Relaxed structures: Bi(0001) on BiOCl(001) (matlockite structure)

The metal film is strained to fit the substrate, and the learned potential PET-MAD placed it. DFT then relaxed the substrate's upper half and the film's two nearest planes, with the rest of the film rigid.

The strained film alone (42 Bi atoms), relaxed in r2SCAN+rVV10:
42
Lattice="-7.7737 0 0 -3.8868 -15.5474 0 0 0 36.7704" pbc="T T F"
Bi -5.851 -15.278 21.321
Bi -5.844 -10.856 21.341
Bi -9.731 -8.565 21.339
Bi -1.965 -4.143 21.319
Bi -9.72 -13.014 21.366
Bi -5.832 -6.406 21.367
Bi -5.829 -1.935 21.381
Bi -11.052 -15.248 22.982
Bi -7.135 -13.067 22.996
Bi -3.265 -10.79 22.987
Bi -7.152 -8.63 22.986
Bi -3.247 -6.355 22.996
Bi -7.165 -4.171 22.98
Bi -3.239 -1.937 23
Bi -8.465 -15.265 25.578
Bi -4.579 -13.044 25.578
Bi -8.465 -10.823 25.578
Bi -4.579 -8.602 25.578
Bi -8.465 -6.381 25.578
Bi -4.579 -4.16 25.578
Bi -0.692 -1.939 25.578
Bi -5.874 -15.265 27.191
Bi -9.761 -13.044 27.191
Bi -5.874 -10.823 27.191
Bi -9.761 -8.602 27.191
Bi -5.874 -6.381 27.191
Bi -1.987 -4.16 27.191
Bi -5.874 -1.939 27.191
Bi -11.056 -15.265 29.59
Bi -7.17 -13.044 29.59
Bi -3.283 -10.823 29.59
Bi -7.17 -8.602 29.59
Bi -3.283 -6.381 29.59
Bi -7.17 -4.16 29.59
Bi -3.283 -1.939 29.59
Bi -8.465 -15.265 31.203
Bi -4.579 -13.044 31.203
Bi -8.465 -10.823 31.203
Bi -4.579 -8.602 31.203
Bi -8.465 -6.381 31.203
Bi -4.579 -4.16 31.203
Bi -0.692 -1.939 31.203

The substrate's slab alone (32 Bi, 32 Cl and 32 O atoms), relaxed in r2SCAN+rVV10:
96
Lattice="-7.7737 0 0 -3.8868 -15.5474 0 0 0 36.7704" pbc="T T F"
Cl -9.719 -11.664 5.5
Cl -5.833 -11.664 5.5
Cl -5.833 -7.777 5.5
Cl -1.946 -7.777 5.5
Cl -5.833 -3.89 5.5
Cl -1.946 -3.89 5.5
Cl -5.833 -0.003 5.5
Cl -1.946 -0.003 5.5
Bi -7.775 -13.606 6.869
Bi -3.889 -13.606 6.869
Bi -7.775 -9.719 6.869
Bi -3.889 -9.719 6.869
Bi -7.775 -5.833 6.869
Bi -3.889 -5.833 6.869
Bi -7.775 -1.946 6.869
Bi -3.889 -1.946 6.869
O -9.719 -13.606 8.122
O -5.832 -13.606 8.122
O -7.775 -11.663 8.122
O -3.888 -11.663 8.122
O -9.719 -9.719 8.122
O -5.832 -9.719 8.122
O -7.775 -7.776 8.122
O -3.888 -7.776 8.122
O -5.832 -5.833 8.122
O -1.945 -5.833 8.122
O -7.775 -3.889 8.122
O -3.888 -3.889 8.122
O -5.832 -1.946 8.122
O -1.945 -1.946 8.122
O -3.888 -0.003 8.122
O -0.002 -0.003 8.122
Bi -9.719 -11.664 9.376
Bi -5.833 -11.664 9.376
Bi -5.833 -7.777 9.376
Bi -1.946 -7.777 9.376
Bi -5.833 -3.89 9.376
Bi -1.946 -3.89 9.376
Bi -5.833 -0.003 9.376
Bi -1.946 -0.003 9.376
Cl -7.774 -13.604 10.712
Cl -3.887 -13.604 10.712
Cl -7.774 -9.717 10.712
Cl -3.887 -9.717 10.712
Cl -7.774 -5.83 10.712
Cl -3.887 -5.83 10.712
Cl -7.774 -1.943 10.712
Cl -3.887 -1.943 10.712
Cl -9.717 -11.66 12.913
Cl -5.83 -11.66 12.913
Cl -5.83 -7.774 12.913
Cl -1.943 -7.774 12.913
Cl -5.83 -3.887 12.913
Cl -1.943 -3.887 12.913
Cl -5.83 0 12.913
Cl -1.943 0 12.913
Bi -7.775 -13.606 14.247
Bi -3.888 -13.606 14.247
Bi -7.775 -9.72 14.247
Bi -3.888 -9.72 14.247
Bi -7.775 -5.833 14.247
Bi -3.888 -5.833 14.247
Bi -7.775 -1.946 14.247
Bi -3.888 -1.946 14.247
O -9.718 -13.606 15.5
O -5.832 -13.606 15.5
O -7.775 -11.662 15.5
O -3.888 -11.662 15.5
O -9.718 -9.719 15.5
O -5.832 -9.719 15.5
O -7.775 -7.776 15.5
O -3.888 -7.776 15.5
O -5.832 -5.832 15.5
O -1.945 -5.832 15.5
O -7.775 -3.889 15.5
O -3.888 -3.889 15.5
O -5.831 -1.946 15.5
O -1.945 -1.946 15.5
O -3.888 -0.002 15.5
O -0.001 -0.002 15.5
Bi -9.719 -11.663 16.752
Bi -5.832 -11.663 16.752
Bi -5.832 -7.776 16.752
Bi -1.945 -7.776 16.752
Bi -5.832 -3.889 16.752
Bi -1.945 -3.889 16.752
Bi -5.832 -0.002 16.752
Bi -1.945 -0.002 16.752
Cl -7.775 -13.606 18.121
Cl -3.888 -13.606 18.121
Cl -7.775 -9.719 18.121
Cl -3.888 -9.719 18.121
Cl -7.775 -5.832 18.121
Cl -3.888 -5.832 18.121
Cl -7.775 -1.945 18.121
Cl -3.888 -1.945 18.121

The strained film alone (42 Bi atoms), relaxed in r2SCAN+rVV10:
42
Lattice="-7.7737 0 0 -3.8868 -15.5474 0 0 0 36.7704" pbc="T T F"
Bi -5.853 -15.252 19.278
Bi -9.74 -13.031 19.278
Bi -5.853 -10.81 19.278
Bi -9.74 -8.589 19.278
Bi -5.853 -6.368 19.278
Bi -1.967 -4.147 19.278
Bi -5.853 -1.925 19.278
Bi -11.044 -15.251 20.916
Bi -7.157 -13.03 20.916
Bi -3.27 -10.808 20.916
Bi -7.157 -8.588 20.916
Bi -3.27 -6.366 20.916
Bi -7.157 -4.145 20.916
Bi -3.27 -1.924 20.916
Bi -8.477 -15.259 23.444
Bi -4.59 -13.037 23.444
Bi -8.477 -10.816 23.444
Bi -4.59 -8.595 23.444
Bi -8.477 -6.374 23.444
Bi -4.59 -4.153 23.444
Bi -0.703 -1.932 23.444
Bi -5.886 -15.259 25.057
Bi -9.773 -13.037 25.057
Bi -5.886 -10.816 25.057
Bi -9.773 -8.595 25.057
Bi -5.886 -6.374 25.057
Bi -1.999 -4.153 25.057
Bi -5.886 -1.932 25.057
Bi -11.068 -15.259 27.455
Bi -7.181 -13.037 27.455
Bi -3.294 -10.816 27.455
Bi -7.181 -8.595 27.455
Bi -3.294 -6.374 27.455
Bi -7.181 -4.153 27.455
Bi -3.294 -1.932 27.455
Bi -8.477 -15.259 29.068
Bi -4.59 -13.037 29.068
Bi -8.477 -10.816 29.068
Bi -4.59 -8.595 29.068
Bi -8.477 -6.374 29.068
Bi -4.59 -4.153 29.068
Bi -0.703 -1.932 29.068
